Relaxed point defects in Sr2Zr7O16 (R-3)

Each is one defect in a periodic cell, named by the atoms that it adds and removes. Nearby atoms may have rearranged, and its site needn't be the most stable one. Unless it was free, the lattice is the bulk crystal's, which may come from another functional.

One interstitial Ga atom (GaO48Sr6Zr21, charge +3), loosely relaxed in r2SCAN:
76
Lattice="-3.2086 -1.8525 -8.9444 9.6257 -5.5574 0 0 -11.1148 0" pbc="T T T"
Sr 6.423 -14.801 -8.901
Sr 3.209 -9.251 -8.943
Zr 0.004 -7.393 -8.932
O 4.076 -14.505 -7.827
O 1.443 -12.926 -7.839
O 4.127 -11.416 -7.84
O 0.885 -8.95 -7.804
O -1.775 -7.375 -7.806
O 0.918 -5.864 -7.805
O -2.366 -11.593 -7.673
O 4.816 -7.37 -7.676
O -2.432 -3.248 -7.683
Ga 6.412 -7.405 -6.543
O 0.012 -11.097 -6.357
O 6.432 -11.109 -6.381
O 3.214 -9.244 -6.359
O 3.208 -5.545 -6.364
O 0.004 -3.691 -6.366
O 6.427 -14.816 -6.35
Zr 4.365 -14.979 -5.891
Zr 0.901 -12.945 -5.904
Zr 7.249 -12.947 -5.868
Zr 4.403 -10.936 -5.912
Zr 1.19 -9.452 -5.866
Zr 1.203 -5.341 -5.86
Zr -1.887 -10.732 -5.755
Zr 3.828 -7.372 -5.751
Zr -1.923 -4.102 -5.771
O 5.539 -8.796 -5.359
O 5.663 -5.948 -5.352
O -1.567 -1.915 -5.356
O 2.262 -14.484 -5.299
O 5.022 -13.016 -5.303
O 2.38 -11.367 -5.311
O -0.932 -8.884 -5.265
O 1.766 -7.462 -5.255
O -0.815 -5.842 -5.269
O 7.852 -16.556 -3.681
O 0.809 -12.712 -3.729
O 7.275 -12.708 -3.67
O 4.623 -10.989 -3.734
O 0.978 -9.571 -3.661
O 7.415 -9.601 -3.693
O 4.024 -7.151 -3.672
O 1.395 -5.474 -3.657
O 4.214 -4.043 -3.718
Zr 2.416 -11.108 -3.157
Zr 8.442 -14.538 -3.088
Zr 5.236 -13.16 -3.103
Zr 5.238 -9.046 -3.074
Zr 8.426 -7.624 -3.14
Zr 5.582 -5.548 -3.061
Zr 2.036 -3.493 -3.086
Zr 2 -7.613 -3.021
Zr -0.795 -5.565 -3.04
O 6.429 -14.807 -2.554
O 3.219 -12.951 -2.645
O 6.43 -7.401 -2.642
O 0.004 -3.679 -2.553
O 3.222 -9.262 -2.547
O 0.005 -7.4 -2.537
O 5.502 -12.625 -1.152
O 1.811 -11.151 -1.169
O 8.685 -7.087 -1.175
O 8.748 -15.071 -1.124
O 8.236 -11.122 -1.109
O 5.565 -9.524 -1.148
O 2.296 -7.095 -1.097
O 5.007 -5.585 -1.139
O 2.362 -3.982 -1.14
Zr 0.012 -11.108 -0.308
Sr 6.415 -14.804 -0.005
Sr 3.232 -12.958 -0.013
Zr 6.428 -11.105 -0.037
Sr 3.224 -9.254 -0.003
Sr 0.016 -3.691 -0.016

One interstitial Ga atom (GaO48Sr6Zr21, charge +1), loosely relaxed in r2SCAN:
76
Lattice="-3.2086 -1.8525 -8.9444 9.6257 -5.5574 0 0 -11.1148 0" pbc="T T T"
O 4.116 -14.591 -7.879
O -1.855 -7.35 -7.863
O 0.923 -5.804 -7.868
O -2.288 -11.454 -7.82
O 4.646 -7.391 -7.814
O -2.347 -3.403 -7.812
O 1.553 -13.002 -7.749
O 4.108 -11.571 -7.739
O 0.668 -8.684 -7.723
Ga 2.241 -11.23 -7.453
O 6.413 -14.839 -6.424
O 6.436 -11.115 -6.373
O 3.227 -5.562 -6.387
O -0.019 -3.715 -6.419
O -0.028 -11.18 -6.296
O 3.277 -9.271 -6.268
Zr 4.393 -15.046 -5.894
Zr 7.264 -12.986 -5.899
Zr -2.02 -10.924 -5.855
Zr 1.129 -9.41 -5.94
Zr 1.216 -5.367 -5.905
Zr -2.025 -3.921 -5.866
Zr 0.751 -13.039 -5.76
Zr 4.067 -7.395 -5.845
Zr 4.528 -10.897 -5.732
O 2.214 -14.542 -5.288
O 5.066 -13.053 -5.288
O 2.444 -11.513 -5.34
O -1.001 -8.972 -5.286
O 1.843 -7.453 -5.299
O -0.828 -5.821 -5.305
O 5.569 -5.802 -5.29
O 5.505 -8.939 -5.241
O -1.412 -1.966 -5.24
O 7.798 -16.624 -3.674
O 0.834 -12.728 -3.663
O 7.271 -12.736 -3.68
O 4.634 -11.052 -3.651
O 0.993 -9.596 -3.724
O 4.072 -7.168 -3.669
O 1.397 -5.491 -3.68
O 4.183 -4.027 -3.704
O 7.389 -9.613 -3.646
Zr -0.787 -5.593 -3.158
Zr 8.449 -14.629 -3.1
Zr 5.22 -13.225 -3.146
Zr 2.366 -11.124 -3.109
Zr 5.263 -9.056 -3.056
Zr 2.021 -7.617 -3.134
Zr 8.406 -7.635 -3.065
Zr 5.58 -5.575 -3.113
Zr 2.023 -3.496 -3.096
O 6.42 -14.837 -2.578
O 3.222 -12.968 -2.636
O 3.223 -9.27 -2.567
O 0.016 -7.438 -2.626
O 6.41 -7.412 -2.554
O -0.004 -3.717 -2.585
O 8.767 -15.132 -1.15
O 5.497 -12.719 -1.159
O 8.273 -11.185 -1.161
O 1.779 -11.136 -1.168
O 2.296 -7.045 -1.183
O 4.947 -5.556 -1.17
O 5.603 -9.631 -1.122
O 8.701 -7.092 -1.127
O 2.28 -3.894 -1.127
Zr 6.531 -11.306 -0.188
Sr 3.085 -9.172 -0.082
Zr 3.149 -5.464 -0.056
Sr 3.201 -12.929 -0.013
Sr 9.595 -9.242 -0.019
Sr 0.032 -7.429 -0.016
Sr 6.41 -7.226 -0.05
Sr 6.419 -3.733 -0.025
Zr 0.002 -0.002 -0.002

One interstitial Ga atom (GaO48Sr6Zr21, charge +2, atomic moments summing to 0.6 μB), loosely relaxed in r2SCAN:
76
Lattice="-3.2086 -1.8525 -8.9444 9.6257 -5.5574 0 0 -11.1148 0" pbc="T T T"
Sr 3.214 -16.657 -8.942
Sr 6.411 -14.792 -8.914
Sr 0.019 -11.121 -8.939
Zr 0.015 -7.392 -8.932
Sr -3.187 -5.529 -8.906
O 4.072 -14.509 -7.827
O 1.46 -12.909 -7.823
O 4.145 -11.417 -7.829
O 0.886 -8.974 -7.808
O -1.775 -7.367 -7.808
O 0.948 -5.912 -7.803
O -2.375 -11.583 -7.677
O 4.792 -7.357 -7.68
O -2.456 -3.24 -7.683
Ga 6.394 -7.414 -6.553
O 0.012 -3.713 -6.591
O 6.424 -14.804 -6.355
O 3.214 -9.239 -6.366
O 0.008 -11.111 -6.346
O 6.453 -11.08 -6.33
O 3.195 -5.534 -6.347
Zr 4.37 -14.981 -5.888
Zr 0.853 -12.998 -5.889
Zr 7.251 -12.929 -5.865
Zr 4.418 -10.918 -5.901
Zr 1.192 -9.465 -5.866
Zr -1.894 -10.728 -5.766
Zr 1.178 -5.302 -5.848
Zr 3.815 -7.365 -5.741
Zr -1.837 -4.067 -5.731
O 5.652 -5.94 -5.36
O -1.572 -1.911 -5.378
O 2.251 -14.475 -5.301
O 5.014 -13.009 -5.309
O 2.376 -11.358 -5.309
O -0.929 -8.884 -5.276
O 5.526 -8.777 -5.344
O -0.798 -5.871 -5.28
O 1.764 -7.468 -5.245
O 7.835 -16.549 -3.698
O 0.815 -12.688 -3.7
O 7.272 -12.723 -3.682
O 4.615 -10.99 -3.73
O 0.97 -9.571 -3.656
O 4.019 -7.138 -3.662
O 4.23 -4.038 -3.731
O 7.348 -9.643 -3.636
O 1.417 -5.473 -3.642
Zr 2.414 -11.112 -3.167
Zr 8.45 -7.692 -3.177
Zr 8.439 -14.535 -3.094
Zr 5.236 -13.169 -3.113
Zr 5.243 -9.041 -3.07
Zr 5.597 -5.553 -3.068
Zr 1.986 -3.487 -3.091
Zr 1.994 -7.614 -3.016
Zr -0.777 -5.518 -3.049
O 3.217 -12.961 -2.668
O 6.443 -7.403 -2.654
O -0.003 -7.384 -2.552
O 6.428 -14.808 -2.535
O 3.217 -9.262 -2.549
O 0.014 -3.682 -2.393
O 5.504 -12.617 -1.163
O 1.814 -11.153 -1.17
O 8.683 -7.078 -1.187
O 8.757 -15.067 -1.131
O 8.225 -11.131 -1.107
O 5.557 -9.515 -1.135
O 2.287 -7.11 -1.087
O 5.018 -5.6 -1.142
O 2.396 -3.993 -1.149
Zr 0.01 -11.124 -0.316
Sr 3.249 -12.962 -0.072
Zr 6.429 -11.1 -0.032
Sr 6.431 -7.405 -0.004
